Relaxed surfaces of W2SSe3 (R3m)

Miller indices refer to the conventional cell with roughly a = 6.6 Å, c = 20.4 Å. A slab's termination, or an adsorbate's site, needn't be the most stable one. Unless it was free, the lattice is the bulk crystal's, which may come from another functional.

A (0001) slab (4 S, 12 Se and 8 W atoms), relaxed in r2SCAN with the first 8 atoms held:
24
Lattice="6.5624 0 0 -3.2812 5.6832 0 0 0 24.9061" pbc="T T F"
S 0 0 10.579
Se 3.281 0.002 10.707
Se 1.642 2.841 10.707
Se 4.92 2.841 10.707
Se 1.636 0.945 14.199
Se 4.926 0.945 14.199
Se 3.281 3.794 14.199
S 0 3.789 14.329
Se 3.281 0.005 7.37
Se 1.645 2.839 7.37
Se 4.917 2.839 7.37
S 0 0 7.499
W 1.608 0.928 9.039
W 4.955 0.928 9.039
W 0 3.789 9.036
W 3.281 3.827 9.039
W 0 1.932 15.868
W 3.281 1.894 15.866
W -1.608 4.717 15.868
W 1.608 4.717 15.868
S 0 3.789 17.408
Se 1.639 0.946 17.536
Se 4.924 0.946 17.536
Se 3.281 3.791 17.536

A (11-20) slab (8 S, 24 Se and 16 W atoms), relaxed in r2SCAN:
48
Lattice="7.8099 0 0 2.2959 9.9392 0 0 0 27.8682" pbc="T T F"
Se 6.513 2.342 6.468
Se 3.807 7.22 6.985
W 5.617 3.962 7.927
Se 1.004 0.617 8.596
Se 9.064 9.414 8.594
W 6.657 2.08 9.067
S 3.636 4.147 9.095
S 6.501 5.743 9.098
W 4.2 6.504 9.085
Se 2.174 6.651 10.563
Se 5.157 8.298 10.562
Se 4.875 1.664 10.662
Se 7.952 3.365 10.667
W 2.766 9.103 10.696
W 5.5 4.165 10.78
S 1.347 0.757 12.233
W 6.906 1.624 12.25
S 8.753 9.195 12.228
W 4.128 6.633 12.261
Se 3.557 4.181 12.381
Se 6.512 5.824 12.382
Se 4.986 1.695 13.938
Se 7.865 3.292 13.94
Se 2.229 6.665 13.931
Se 5.108 8.261 13.929
W 2.728 9.16 13.855
W 5.485 4.19 14.013
Se 1.46 0.854 15.486
Se 8.61 9.151 15.487
W 6.885 1.663 15.607
S 3.7 4.225 15.64
S 6.4 5.727 15.636
W 4.149 6.593 15.619
W 2.743 9.135 17.088
W 5.523 4.133 17.172
Se 2.118 6.633 17.206
Se 5.195 8.334 17.202
Se 4.931 1.681 17.305
Se 7.915 3.329 17.306
S 1.448 0.773 18.77
W 6.957 1.535 18.783
W 3.899 7.05 18.801
S 8.688 9.117 18.773
Se 4.011 4.445 19.274
Se 6.056 5.587 19.272
W 2.86 8.932 19.941
Se 6.564 2.251 20.883
Se 3.756 7.311 21.4

A (01-18) slab (10 S, 30 Se and 20 W atoms), relaxed in r2SCAN with the first 24 atoms held:
60
Lattice="6.5624 0 0 0 16.6228 0 0 0 28.2918" pbc="T T F"
W 0 1.508 12.005
W 3.281 1.544 11.992
Se 3.281 13.997 12.04
S 0 14.045 12.16
S 3.281 3.869 12.633
Se 0 3.923 12.748
Se 1.636 11.399 13.211
Se 4.926 11.399 13.211
W 1.608 15.524 13.182
W 4.955 15.524 13.182
Se 1.642 1.33 13.917
Se 4.92 1.33 13.917
W 3.281 12.949 14.339
W 0 12.985 14.326
Se 0 8.815 14.375
S 3.281 8.864 14.495
S 0 15.31 14.968
Se 3.281 15.365 15.083
Se 1.645 6.217 15.545
Se 4.917 6.217 15.545
W 1.673 10.343 15.517
W 4.889 10.343 15.517
Se 1.639 12.771 16.252
Se 4.924 12.771 16.252
S 0 7.651 7.272
Se 3.281 7.976 7.295
Se 1.662 5.167 8.558
Se 4.9 5.167 8.558
W 1.324 9.012 8.64
W 5.238 9.012 8.64
W 0 6.803 9.619
W 3.281 6.767 9.641
Se 0 2.559 9.702
S 3.281 2.601 9.831
Se 3.281 9.316 10.309
S 0 9.131 10.558
W 1.678 4.074 10.852
W 4.884 4.074 10.852
Se 1.644 16.58 10.876
Se 4.918 16.58 10.876
Se 1.661 6.517 11.553
Se 4.901 6.517 11.553
Se 3.281 3.618 16.664
W 0 7.765 16.676
W 3.281 7.801 16.661
S 0 3.687 16.785
S 3.281 10.125 17.303
Se 0 10.179 17.42
W 1.613 5.143 17.836
W 4.949 5.143 17.836
Se 1.622 0.958 17.947
Se 4.94 0.958 17.947
Se 1.645 7.569 18.588
Se 4.917 7.569 18.588
W 0 2.624 18.935
W 3.281 2.567 18.945
S 0 4.926 19.615
Se 3.281 4.954 19.75
Se 1.621 2.199 20.806
Se 4.941 2.199 20.806

A (01-18) slab (10 S, 30 Se and 20 W atoms), relaxed in r2SCAN with the first 24 atoms held:
60
Lattice="6.5624 0 0 0 16.6228 0 0 0 28.2918" pbc="T T F"
W 0 1.508 12.005
W 3.281 1.544 11.992
Se 3.281 13.997 12.04
S 0 14.045 12.16
S 3.281 3.869 12.633
Se 0 3.923 12.748
Se 1.636 11.399 13.211
Se 4.926 11.399 13.211
W 1.608 15.524 13.182
W 4.955 15.524 13.182
Se 1.642 1.33 13.917
Se 4.92 1.33 13.917
W 3.281 12.949 14.339
W 0 12.985 14.326
Se 0 8.815 14.375
S 3.281 8.864 14.495
S 0 15.31 14.968
Se 3.281 15.365 15.083
Se 1.645 6.217 15.545
Se 4.917 6.217 15.545
W 1.673 10.343 15.517
W 4.889 10.343 15.517
Se 1.639 12.771 16.252
Se 4.924 12.771 16.252
S 0 7.582 7.336
Se 3.281 8.003 7.272
Se 1.675 5.156 8.551
Se 4.888 5.156 8.551
W 1.311 9.027 8.613
W 5.251 9.027 8.613
W 0 6.746 9.637
W 3.281 6.761 9.634
Se 0 2.556 9.7
S 3.281 2.597 9.83
Se 3.281 9.348 10.27
S 0 9.03 10.539
W 1.677 4.077 10.848
W 4.885 4.077 10.848
Se 1.644 16.579 10.876
Se 4.918 16.579 10.876
Se 1.675 6.515 11.555
Se 4.888 6.515 11.555
Se 3.281 3.616 16.667
W 0 7.765 16.676
W 3.281 7.801 16.661
S 0 3.687 16.785
S 3.281 10.125 17.303
Se 0 10.179 17.42
W 1.613 5.143 17.836
W 4.949 5.143 17.836
Se 1.622 0.957 17.95
Se 4.941 0.957 17.95
Se 1.645 7.569 18.588
Se 4.917 7.569 18.588
W 0 2.622 18.936
W 3.281 2.565 18.95
S 0 4.926 19.615
Se 3.281 4.955 19.751
Se 1.621 2.205 20.809
Se 4.941 2.205 20.809

A (10-17) slab (10 S, 30 Se and 20 W atoms), relaxed in r2SCAN with the first 26 atoms held:
60
Lattice="6.5624 0 0 -3.2812 14.916 0 0 0 29.4179" pbc="T T F"
W 0 6.736 12.326
W 3.281 6.703 12.306
Se 3.281 10.867 12.574
S 0 10.81 12.689
S 3.281 4.348 12.824
Se 0 4.284 12.937
W -1.608 9.28 13.633
W 1.608 9.28 13.633
Se -1.639 13.396 13.877
Se 1.639 13.396 13.877
Se 1.645 6.817 14.242
Se 4.917 6.817 14.242
W 0 11.756 14.908
W 3.281 11.788 14.928
Se 3.281 1.004 15.176
S 0 0.947 15.291
S 0 9.4 15.426
Se 3.281 9.336 15.539
W -1.673 14.333 16.235
W 1.673 14.333 16.235
Se 1.639 3.532 16.479
Se 4.924 3.532 16.479
Se -1.636 11.87 16.844
Se 1.636 11.87 16.844
W 0 1.892 17.51
W 3.281 1.925 17.53
Se 3.281 0.344 7.398
S 0 0.787 7.398
Se 1.663 3.322 8.647
Se 4.9 3.322 8.647
W -1.935 14.42 8.836
W 1.935 14.42 8.836
S 3.281 12.562 9.184
W 0 1.672 9.666
W 3.281 1.673 9.683
Se 0 5.819 9.973
S 3.281 5.771 10.087
Se 0 14.022 10.463
W 1.68 4.237 11.026
W 4.883 4.237 11.026
Se -1.643 8.346 11.276
Se 1.643 8.346 11.276
Se 1.64 1.749 11.602
Se 4.923 1.749 11.602
Se 0 6.074 17.755
S 3.281 5.989 17.864
S 3.281 14.454 18.029
Se 0 14.391 18.143
W 1.667 4.477 18.83
W 4.895 4.477 18.83
Se -1.659 8.645 19.208
Se 1.659 8.645 19.208
Se 1.635 2.014 19.446
Se 4.927 2.014 19.446
W 3.281 6.923 20.074
W 0 6.973 20.103
S 3.281 4.586 20.619
Se 0 4.542 20.754
Se 1.66 7.229 21.975
Se 4.903 7.229 21.975
